Relaxed structures: P-3m1 TiSe2(0001) on Cc Cu2SiS3(010)

10 cells of TiSe2(0001) on 3 of Cu2SiS3(010), with [1-100] along [001]; the film is strained by +2.6% and +0.4% in the plane and −0.6% along its normal. The learned potential PET-MAD placed the film on the substrate, for up to three pairs of terminations. DFT then relaxed up to 6 Å on each side of the interface, with the rest of the substrate held and the rest of the film rigid, and the same atoms of each slab alone.

The interface (48 Cu, 72 S, 40 Se, 24 Si and 20 Ti atoms), relaxed in r2SCAN+rVV10:
204
Lattice="6.2664 0 0 0.339 17.8969 0 0 0 46.08" pbc="T T F"
S 0.128 2.327 6.575
S 4.419 8.292 6.575
S 2.443 14.258 6.575
S 2.093 5.192 6.707
S 6.384 11.158 6.707
S 4.408 17.123 6.707
Si 1.754 3.282 7.422
Si 6.045 9.248 7.422
Si 4.069 15.213 7.422
Cu 5.871 0.334 7.453
Cu 3.896 6.299 7.453
Cu 1.92 12.265 7.453
S 3.193 2.322 8.592
Cu 5.479 2.967 8.557
S 1.217 8.287 8.592
Cu 3.503 8.933 8.557
S 5.507 14.253 8.592
Cu 1.527 14.898 8.557
Cu 1.22 5.957 8.683
Cu 5.51 11.923 8.683
Cu 3.534 17.889 8.683
S 5.292 5.27 8.859
S 3.316 11.236 8.859
S 1.341 17.201 8.859
Si 0.097 0.13 10.548
Cu 2.164 2.993 10.498
Si 4.388 6.096 10.548
Cu 0.188 8.959 10.498
Si 2.412 12.062 10.548
Cu 4.479 14.924 10.498
S 6.274 2.228 10.585
S 4.298 8.194 10.585
S 2.322 14.159 10.585
S 2.293 5.309 10.655
S 0.317 11.275 10.655
S 4.607 17.241 10.655
S 5.423 5.3 12.343
S 3.447 11.265 12.343
S 1.471 17.231 12.343
Si 3.218 0.141 12.441
S 3.131 2.234 12.436
Si 1.243 6.106 12.441
S 1.156 8.199 12.436
Si 5.533 12.072 12.441
S 5.446 14.165 12.436
Cu 5.28 2.99 12.473
Cu 3.304 8.956 12.473
Cu 1.328 14.921 12.473
S 2.131 5.275 14.147
S 6.422 11.241 14.147
S 4.446 17.206 14.147
Cu 6.254 0.014 14.213
Cu 4.278 5.98 14.213
Cu 2.302 11.946 14.213
Cu 2.133 2.997 14.328
Cu 6.423 8.963 14.328
Cu 4.447 14.928 14.328
S 6.252 2.292 14.395
S 4.276 8.258 14.395
S 2.3 14.223 14.395
Cu 3.134 0.007 16.069
Si 5.364 3.124 16.1
S 5.277 5.216 16.105
Cu 1.159 5.973 16.069
Si 3.388 9.089 16.1
S 3.301 11.182 16.105
Cu 5.449 11.938 16.069
Si 1.412 15.055 16.1
S 1.325 17.148 16.105
S 3.277 2.317 16.198
S 1.302 8.283 16.198
S 5.592 14.248 16.198
S 0.144 2.317 17.876
S 4.435 8.283 17.876
S 2.459 14.248 17.876
Cu 0.001 0.007 18.006
Si 2.231 3.124 17.975
S 2.143 5.216 17.97
Cu 4.292 5.973 18.006
Si 0.255 9.089 17.975
S 6.434 11.182 17.97
Cu 2.316 11.938 18.006
Si 4.545 15.055 17.975
S 4.458 17.148 17.97
S 3.119 2.292 19.68
Cu 5.266 2.997 19.747
S 1.143 8.258 19.68
Cu 3.29 8.963 19.747
S 5.434 14.223 19.68
Cu 1.314 14.928 19.747
Cu 3.12 0.014 19.861
S 5.264 5.275 19.928
Cu 1.145 5.98 19.861
S 3.288 11.241 19.928
Cu 5.435 11.946 19.861
S 1.313 17.206 19.928
Si 0.085 0.141 21.634
S 6.264 2.234 21.639
Cu 2.146 2.99 21.602
Si 4.376 6.106 21.634
S 4.289 8.199 21.639
Cu 0.171 8.956 21.602
Si 2.4 12.072 21.634
S 2.313 14.165 21.639
Cu 4.461 14.921 21.602
S 2.289 5.3 21.732
S 0.314 11.265 21.732
S 4.604 17.231 21.732
S 5.419 5.304 23.417
S 3.442 11.269 23.413
S 1.469 17.238 23.417
Si 3.223 0.136 23.503
S 3.135 2.232 23.494
Si 1.245 6.099 23.505
S 1.16 8.197 23.493
Si 5.535 12.067 23.503
S 5.446 14.163 23.495
Cu 5.301 2.962 23.592
Cu 3.327 8.925 23.601
Cu 1.345 14.896 23.587
S 2.137 5.284 25.215
S 6.427 11.255 25.214
S 4.465 17.213 25.204
Cu 2.328 11.996 25.338
Cu 0.034 0.039 25.376
Cu 4.316 5.999 25.371
S 0.093 2.331 25.498
Cu 2.371 3.015 25.54
S 4.4 8.289 25.496
Cu 0.415 8.987 25.546
S 2.398 14.278 25.5
Cu 4.685 14.945 25.541
Si 4.852 3.261 26.619
Si 2.88 9.23 26.592
Si 0.897 15.214 26.626
Cu 2.745 0.246 26.694
Cu 0.742 6.223 26.7
Cu 5.043 12.223 26.69
S 5.145 5.187 27.345
S 3.177 11.166 27.292
S 1.217 17.138 27.347
S 3.245 2.267 27.484
S 1.286 8.242 27.492
S 5.548 14.239 27.505
Se 2.973 0.165 30.512
Se 6.147 1.986 30.5
Se 3.241 14.463 30.548
Se 3.052 3.792 30.563
Se 6.234 5.584 30.593
Se 3.123 7.349 30.6
Se 6.278 9.14 30.629
Se 3.185 10.894 30.645
Se 6.346 12.678 30.593
Se 6.405 16.261 30.552
Ti 5.08 0.148 32.009
Ti 1.988 1.985 32.015
Ti 5.149 3.732 32.039
Ti 2.241 16.292 32.032
Ti 2.055 5.564 32.097
Ti 5.21 7.313 32.115
Ti 2.1 9.134 32.13
Ti 5.262 10.884 32.142
Ti 2.159 12.712 32.094
Ti 5.329 14.461 32.072
Se 0.876 0.198 33.511
Se 4.051 1.976 33.517
Se 0.95 3.743 33.544
Se 4.31 16.321 33.53
Se 4.129 5.545 33.581
Se 1.023 7.334 33.61
Se 4.184 9.133 33.624
Se 1.085 10.936 33.616
Se 4.245 12.748 33.595
Se 1.147 14.525 33.559
Se 2.967 0.202 36.614
Se 6.134 1.992 36.614
Se 3.035 3.782 36.614
Se 6.202 5.571 36.614
Se 3.102 7.361 36.614
Se 6.27 9.151 36.614
Se 3.17 10.94 36.614
Se 6.337 12.73 36.614
Se 3.238 14.52 36.614
Se 6.405 16.309 36.614
Ti 5.053 0.222 38.116
Ti 1.954 2.011 38.116
Ti 5.121 3.801 38.116
Ti 2.022 5.591 38.116
Ti 5.189 7.381 38.116
Ti 2.089 9.17 38.116
Ti 5.256 10.96 38.116
Ti 2.157 12.75 38.116
Ti 5.324 14.539 38.116
Ti 2.225 16.329 38.116
Se 0.869 0.219 39.613
Se 4.036 2.009 39.613
Se 0.937 3.798 39.613
Se 4.104 5.588 39.613
Se 1.005 7.378 39.613
Se 4.172 9.167 39.613
Se 1.073 10.957 39.613
Se 4.24 12.747 39.613
Se 1.141 14.536 39.613
Se 4.308 16.326 39.613

The strained slab of P-3m1 TiSe2(0001) alone (40 Se and 20 Ti atoms), relaxed in r2SCAN+rVV10:
60
Lattice="6.2664 0 0 0.339 17.8969 0 0 0 22.4" pbc="T T F"
Se 2.989 0.164 6.615
Se 6.156 1.952 6.615
Se 3.058 3.744 6.616
Se 6.225 5.532 6.617
Se 3.126 7.323 6.617
Se 6.293 9.111 6.616
Se 3.193 10.903 6.616
Se 6.36 12.69 6.616
Se 3.26 14.482 6.616
Se 6.427 16.269 6.615
Ti 5.069 0.188 8.115
Ti 1.97 1.971 8.116
Ti 5.138 3.767 8.116
Ti 2.039 5.55 8.117
Ti 5.206 7.347 8.117
Ti 2.106 9.129 8.117
Ti 5.273 10.926 8.116
Ti 2.173 12.708 8.117
Ti 5.34 14.505 8.116
Ti 2.24 16.288 8.116
Se 0.89 0.182 9.613
Se 4.058 1.97 9.613
Se 0.959 3.761 9.614
Se 4.126 5.549 9.614
Se 1.027 7.34 9.614
Se 4.194 9.128 9.614
Se 1.095 10.919 9.614
Se 4.261 12.707 9.614
Se 1.162 14.498 9.613
Se 4.328 16.287 9.613
Se 2.975 0.195 12.669
Se 6.142 1.984 12.669
Se 3.042 3.774 12.669
Se 6.21 5.564 12.669
Se 3.11 7.353 12.669
Se 6.277 9.143 12.669
Se 3.178 10.933 12.669
Se 6.345 12.722 12.669
Se 3.246 14.512 12.669
Se 6.413 16.302 12.669
Ti 5.061 0.214 14.17
Ti 1.962 2.004 14.17
Ti 5.129 3.794 14.17
Ti 2.029 5.583 14.17
Ti 5.197 7.373 14.17
Ti 2.097 9.163 14.17
Ti 5.264 10.952 14.17
Ti 2.165 12.742 14.17
Ti 5.332 14.532 14.17
Ti 2.233 16.321 14.17
Se 0.877 0.211 15.668
Se 4.044 2.001 15.668
Se 0.945 3.791 15.668
Se 4.112 5.58 15.668
Se 1.013 7.37 15.668
Se 4.18 9.16 15.668
Se 1.081 10.949 15.668
Se 4.248 12.739 15.668
Se 1.148 14.529 15.668
Se 4.316 16.318 15.668
